Relaxed surfaces of La2Rh5B4 (Fmmm)

Miller indices refer to the conventional cell with roughly a = 5.5 Å, b = 10.0 Å, c = 11.3 Å. A slab's termination, or an adsorbate's site, needn't be the most stable one. Unless it was free, the lattice is the bulk crystal's, which may come from another functional.

A (100) slab (16 B, 8 La and 20 Rh atoms), relaxed in RPBE with the first 22 atoms held:
44
Lattice="7.6388 0 0 0.89 7.5868 0 0 0 25.3877" pbc="T T F"
Rh 3.819 0 10.605
Rh 5.952 1.897 10.605
Rh 0.445 3.793 10.605
Rh 2.577 5.69 10.605
La 1.229 1.093 11.998
B 4.257 1.581 11.998
B 6.463 3.543 11.998
Rh 4.264 3.793 11.998
B 2.066 4.044 11.998
B 4.272 6.006 11.998
La 7.3 6.493 11.998
Rh 3.819 0 13.39
Rh 5.952 1.897 13.39
Rh 0.445 3.793 13.39
Rh 2.577 5.69 13.39
Rh 0 0 14.783
B 5.441 0.251 14.783
B 7.646 2.213 14.783
La 3.035 2.7 14.783
La 5.494 4.887 14.783
B 0.883 5.374 14.783
B 3.088 7.336 14.783
Rh 3.819 0 7.903
Rh 5.887 1.969 7.901
Rh 0.445 3.793 7.903
Rh 2.641 5.618 7.901
La 2.928 2.605 9.017
La 5.601 4.982 9.017
B 5.461 0.33 9.126
B 7.565 2.201 9.126
B 0.964 5.385 9.126
B 3.068 7.257 9.126
Rh 0 0 9.362
Rh 3.819 0 16.22
Rh 0.445 3.793 16.22
Rh 6.015 1.825 16.327
Rh 2.514 5.761 16.327
B 4.139 1.692 17.274
B 6.366 3.673 17.274
B 2.163 3.913 17.274
B 4.39 5.894 17.274
Rh 4.264 3.793 17.449
La 1.341 1.193 17.548
La 7.188 6.394 17.548

A (100) slab (16 B, 8 La and 20 Rh atoms), relaxed in RPBE with the first 22 atoms held:
44
Lattice="7.6388 0 0 0.89 7.5868 0 0 0 25.3877" pbc="T T F"
Rh 3.819 0 6.653
Rh 5.887 1.969 6.651
Rh 0.445 3.793 6.653
Rh 2.641 5.618 6.651
La 2.928 2.605 7.767
La 5.601 4.982 7.767
B 5.461 0.33 7.876
B 7.565 2.201 7.876
B 0.964 5.385 7.876
B 3.068 7.257 7.876
Rh 0 0 8.112
Rh 3.819 0 9.355
Rh 5.952 1.897 9.355
Rh 0.445 3.793 9.355
Rh 2.577 5.69 9.355
La 1.229 1.093 10.748
B 4.257 1.581 10.748
B 6.463 3.543 10.748
Rh 4.264 3.793 10.748
B 2.066 4.044 10.748
B 4.272 6.006 10.748
La 7.3 6.493 10.748
Rh 3.819 0 12.134
Rh 0.445 3.793 12.134
Rh 5.985 1.859 12.17
Rh 2.543 5.728 12.17
La 3.028 2.693 13.378
La 5.501 4.894 13.378
B 5.455 0.206 13.541
B 7.689 2.193 13.541
B 0.84 5.394 13.541
B 3.074 7.381 13.541
Rh 0 0 13.637
Rh 3.819 0 14.937
Rh 0.445 3.793 14.937
Rh 6.01 1.831 15.083
Rh 2.519 5.756 15.083
B 4.113 1.707 15.955
B 6.354 3.701 15.955
B 2.175 3.886 15.955
B 4.416 5.88 15.955
Rh 4.264 3.793 16.149
La 1.351 1.202 16.271
La 7.178 6.385 16.271

A (100) slab (16 B, 8 La and 20 Rh atoms), relaxed in RPBE with the first 22 atoms held:
44
Lattice="7.6388 0 0 0.89 7.5868 0 0 0 25.3877" pbc="T T F"
La 1.341 1.193 6.59
La 7.188 6.394 6.59
Rh 4.264 3.793 6.689
B 4.139 1.692 6.863
B 6.366 3.673 6.863
B 2.163 3.913 6.863
B 4.39 5.894 6.863
Rh 6.015 1.825 7.811
Rh 2.514 5.761 7.811
Rh 3.819 0 7.917
Rh 0.445 3.793 7.917
Rh 0 0 9.355
B 5.441 0.251 9.355
B 7.646 2.213 9.355
La 3.035 2.7 9.355
La 5.494 4.887 9.355
B 0.883 5.374 9.355
B 3.088 7.336 9.355
Rh 3.819 0 10.748
Rh 5.952 1.897 10.748
Rh 0.445 3.793 10.748
Rh 2.577 5.69 10.748
B 4.248 1.591 12.149
B 6.454 3.553 12.149
Rh 4.264 3.793 12.12
B 2.075 4.034 12.149
B 4.281 5.996 12.149
La 1.236 1.099 12.182
La 7.293 6.488 12.182
Rh 3.819 0 13.499
Rh 5.902 1.952 13.518
Rh 0.445 3.793 13.499
Rh 2.626 5.635 13.518
Rh 0 0 14.74
B 5.46 0.338 14.991
B 7.557 2.204 14.991
B 0.972 5.383 14.991
B 3.069 7.248 14.991
La 2.926 2.603 15.132
La 5.603 4.984 15.132
Rh 3.819 0 16.213
Rh 5.892 1.963 16.226
Rh 0.445 3.793 16.213
Rh 2.637 5.623 16.226

A (100) slab with CO added as an adsorbate (16 B, 1 C, 8 La, 1 O and 20 Rh atoms), relaxed in RPBE with the first 22 atoms held:
46
Lattice="7.6388 0 0 0.89 7.5868 0 0 0 25.3877" pbc="T T F"
La 1.341 1.193 6.59
La 7.188 6.394 6.59
Rh 4.264 3.793 6.689
B 4.139 1.692 6.863
B 6.366 3.673 6.863
B 2.163 3.913 6.863
B 4.39 5.894 6.863
Rh 6.015 1.825 7.811
Rh 2.514 5.761 7.811
Rh 3.819 0 7.917
Rh 0.445 3.793 7.917
Rh 0 0 9.355
B 5.441 0.251 9.355
B 7.646 2.213 9.355
La 3.035 2.7 9.355
La 5.494 4.887 9.355
B 0.883 5.374 9.355
B 3.088 7.336 9.355
Rh 3.819 0 10.748
Rh 5.952 1.897 10.748
Rh 0.445 3.793 10.748
Rh 2.577 5.69 10.748
B 4.249 1.595 12.149
B 6.449 3.552 12.148
Rh 4.267 3.79 12.137
La 1.234 1.099 12.183
B 2.077 4.034 12.152
B 4.279 5.994 12.152
La 7.292 6.488 12.185
Rh 3.814 0.007 13.497
Rh 5.914 1.938 13.538
Rh 8.077 3.797 13.497
Rh 2.622 5.639 13.521
Rh 7.631 0.006 14.731
B 5.434 0.319 14.954
B 7.577 2.225 14.953
B 0.957 5.391 14.985
B 3.061 7.263 14.985
La 2.907 2.622 15.16
La 5.585 5.006 15.164
Rh 3.808 0.02 16.207
Rh 8.062 3.805 16.206
Rh 2.619 5.641 16.219
Rh 5.873 1.982 16.266
C 5.784 2.061 18.14
O 5.727 2.107 19.304
